Relaxed structures: Pnma BaCO3(101) on R-3c LaAlO3(01-12)

1 cell of BaCO3(101) on 2 of LaAlO3(01-12), with [010] along [01-1-1]; the film is strained by +0.3% and −1.9% in the plane and +2.1% along its normal. The learned potential PET-MAD placed the film on the substrate, for up to three pairs of terminations. DFT then relaxed up to 6 Å on each side of the interface, with the rest of the substrate held and the rest of the film rigid, and the same atoms of each slab alone.

The interface (20 Al, 16 Ba, 16 C, 20 La and 108 O atoms), relaxed in r2SCAN+rVV10:
180
Lattice="5.3394 0 0 0 10.6992 0 0 0 53.76" pbc="T T F"
O 5.307 0.325 6.803
O 5.307 5.674 6.803
La 5.307 2.429 7.076
La 5.307 7.779 7.076
O 1.272 3.896 8.596
O 3.967 3.921 8.586
Al 5.299 5.266 8.596
O 1.272 9.245 8.596
O 3.967 9.271 8.586
Al 5.299 10.616 8.596
O 1.316 1.389 8.837
O 3.975 1.41 8.839
O 1.316 6.739 8.837
O 3.975 6.76 8.839
Al 2.634 2.71 8.92
Al 2.634 8.059 8.92
La 2.624 0.03 10.536
La 2.624 5.379 10.536
O 5.309 5.194 10.567
O 5.309 10.543 10.567
La 5.296 2.684 10.661
O 2.642 2.849 10.688
La 5.296 8.033 10.661
O 2.642 8.198 10.688
O 3.899 1.262 12.408
O 1.229 1.413 12.408
O 3.899 6.612 12.408
O 1.229 6.762 12.408
Al 5.309 0 12.515
Al 2.639 2.675 12.515
Al 5.309 5.35 12.515
Al 2.639 8.024 12.515
O 4.049 3.937 12.621
O 1.38 4.087 12.621
O 4.049 9.287 12.621
O 1.38 9.437 12.621
La 2.644 0 14.404
O 5.314 0.15 14.404
O 2.644 2.524 14.404
La 5.314 2.675 14.404
La 2.644 5.35 14.404
O 5.314 5.5 14.404
O 2.644 7.874 14.404
La 5.314 8.024 14.404
O 1.239 3.937 16.188
O 3.909 4.087 16.188
O 1.239 9.287 16.188
O 3.909 9.437 16.188
Al 5.319 0 16.294
Al 2.649 2.675 16.294
Al 5.319 5.35 16.294
Al 2.649 8.024 16.294
O 1.39 1.262 16.4
O 4.06 1.413 16.4
O 1.39 6.612 16.4
O 4.06 6.762 16.4
La 2.654 0 18.183
La 5.324 2.675 18.183
O 2.654 2.825 18.183
O 5.324 5.199 18.183
La 2.654 5.35 18.183
La 5.324 8.024 18.183
O 2.654 8.175 18.183
O 5.324 10.549 18.183
O 3.919 1.262 19.967
O 1.249 1.413 19.967
Al 2.659 2.678 20.049
O 3.919 6.612 19.967
O 1.249 6.762 19.967
Al 5.328 0.007 20.089
Al 5.328 5.356 20.085
Al 2.659 8.016 20.058
O 4.068 3.958 20.187
O 1.393 4.103 20.196
O 4.063 9.287 20.195
O 1.394 9.429 20.206
O 2.661 2.552 21.89
O 2.66 7.792 21.918
La 0.001 8.023 21.923
La 2.671 0.007 22.048
O 5.324 0.16 21.994
La 0.002 2.689 21.96
La 2.674 5.308 22.056
O 5.33 5.519 22.067
Al 2.665 2.655 23.665
Al 2.667 7.998 23.68
O 1.338 9.313 23.694
O 3.974 9.329 23.708
O 1.349 3.957 23.808
O 3.955 3.976 23.815
Al 5.337 0.077 23.915
O 1.341 1.418 23.914
O 4.011 1.439 23.913
Al 5.334 5.357 24.061
O 1.368 6.764 24.142
O 3.993 6.784 24.121
La 5.337 8.324 25.506
La 5.332 2.619 25.636
O 0.004 10.571 25.746
O 5.333 4.974 25.83
Ba 2.655 5.334 26.562
O 3.756 2.748 27.58
O 1.535 2.771 27.605
O 1.075 7.437 27.603
O 4.185 7.463 27.565
C 5.288 6.844 27.942
C 2.646 2.321 28.077
O 5.262 5.758 28.546
Ba 2.634 9.532 28.507
O 2.649 1.496 29.058
O 5.305 10.149 29.265
Ba 5.312 2.081 30.046
C 5.306 9.207 30.143
O 2.632 5.495 30.34
O 1.082 8.72 30.564
O 4.191 8.713 30.555
C 2.635 4.404 30.987
Ba 5.308 6.115 31.111
O 1.52 3.842 31.359
O 3.754 3.844 31.352
O 1.086 0.734 32.324
O 4.196 0.734 32.32
Ba 2.64 9.183 32.744
C 5.31 0.273 32.783
O 1.518 6.625 33.239
O 3.766 6.625 33.243
Ba 2.639 2.637 33.634
C 2.641 6.172 33.689
O 5.308 10.037 33.662
O 5.307 2.977 34.41
O 2.64 5.292 34.631
C 5.308 2.096 35.351
Ba 5.31 5.642 35.411
O 2.637 8.928 35.377
O 4.183 1.645 35.798
O 1.095 1.65 35.802
C 2.638 7.997 36.26
Ba 5.31 9.79 36.297
O 1.514 7.548 36.718
O 3.764 7.55 36.715
O 1.097 4.262 37.566
O 4.186 4.265 37.562
Ba 2.64 2.024 37.979
C 5.31 3.813 38.018
O 1.518 10.165 38.474
O 3.766 10.165 38.479
O 5.308 2.877 38.897
Ba 2.639 6.177 38.87
C 2.641 9.712 38.924
O 5.307 6.517 39.646
O 2.64 8.832 39.867
O 2.637 1.768 40.612
C 5.308 5.636 40.587
Ba 5.31 9.182 40.646
O 1.095 5.19 41.037
O 4.183 5.185 41.034
C 2.638 0.838 41.496
Ba 5.31 2.631 41.533
O 1.514 0.389 41.953
O 3.764 0.391 41.951
O 1.086 7.891 42.868
O 4.198 7.89 42.865
Ba 2.641 5.64 43.226
C 5.312 7.368 43.241
O 1.528 3.119 43.756
O 3.759 3.121 43.759
O 5.31 6.29 43.953
C 2.643 2.613 44.163
Ba 2.641 9.748 44.215
O 2.643 1.643 45.004
O 5.316 10.327 45.19
Ba 5.312 2.165 45.804
C 5.314 9.192 45.835
O 2.639 5.643 45.999
O 1.087 8.631 46.129
O 4.198 8.631 46.121
Ba 5.309 6.236 46.576
C 2.639 4.51 46.652
O 1.515 3.984 46.969
O 3.763 3.982 46.965

The strained slab of Pnma BaCO3(101) alone (16 Ba, 16 C and 48 O atoms), relaxed in r2SCAN+rVV10:
80
Lattice="5.3394 0 0 0 10.6992 0 0 0 33.6" pbc="T T F"
O 1.091 7.809 6.988
O 4.182 7.809 6.987
Ba 2.636 5.547 7.346
C 5.306 7.282 7.302
O 1.522 3.15 7.815
O 3.753 3.15 7.814
O 5.306 6.145 7.951
C 2.638 2.595 8.121
Ba 2.637 9.639 8.13
O 2.638 1.477 8.793
O 5.307 10.153 8.934
Ba 5.307 2.05 9.737
C 5.307 9.186 9.778
O 2.637 5.505 9.973
O 1.085 8.68 10.185
O 4.19 8.681 10.185
C 2.637 4.431 10.693
Ba 5.306 6.156 10.711
O 1.522 3.91 11.072
O 3.751 3.91 11.073
O 1.086 0.709 11.998
O 4.188 0.71 11.995
C 5.306 0.247 12.444
Ba 2.636 9.157 12.404
O 1.514 6.598 12.899
O 3.762 6.599 12.904
Ba 2.636 2.611 13.295
C 2.638 6.146 13.349
O 5.304 10.01 13.322
O 5.304 2.951 14.071
O 2.637 5.266 14.292
C 5.304 2.07 15.012
O 2.634 8.902 15.037
Ba 5.307 5.616 15.072
O 1.091 1.624 15.463
O 4.179 1.619 15.459
C 2.635 7.971 15.921
Ba 5.306 9.764 15.958
O 1.511 7.522 16.378
O 3.76 7.524 16.376
O 1.093 4.236 17.227
O 4.182 4.239 17.223
Ba 2.636 1.998 17.64
C 5.306 3.786 17.679
O 1.514 10.138 18.135
O 3.762 10.139 18.139
Ba 2.636 6.151 18.53
O 5.304 2.851 18.558
C 2.638 9.685 18.585
O 5.304 6.491 19.306
O 2.637 8.806 19.528
C 5.304 5.61 20.247
O 2.634 1.742 20.273
Ba 5.307 9.156 20.307
O 1.091 5.164 20.698
O 4.179 5.159 20.695
C 2.635 0.812 21.156
Ba 5.306 2.605 21.194
O 1.511 0.363 21.614
O 3.76 0.365 21.611
O 1.083 7.864 22.528
O 4.195 7.864 22.525
Ba 2.637 5.614 22.887
C 5.308 7.342 22.902
O 1.524 3.093 23.416
O 3.755 3.094 23.419
O 5.307 6.264 23.614
C 2.64 2.587 23.823
Ba 2.638 9.722 23.876
O 2.639 1.616 24.664
O 5.312 10.301 24.851
Ba 5.309 2.139 25.465
C 5.31 9.165 25.496
O 2.635 5.617 25.659
O 1.084 8.605 25.79
O 4.195 8.605 25.782
Ba 5.306 6.21 26.237
C 2.635 4.484 26.313
O 1.511 3.958 26.629
O 3.759 3.955 26.625
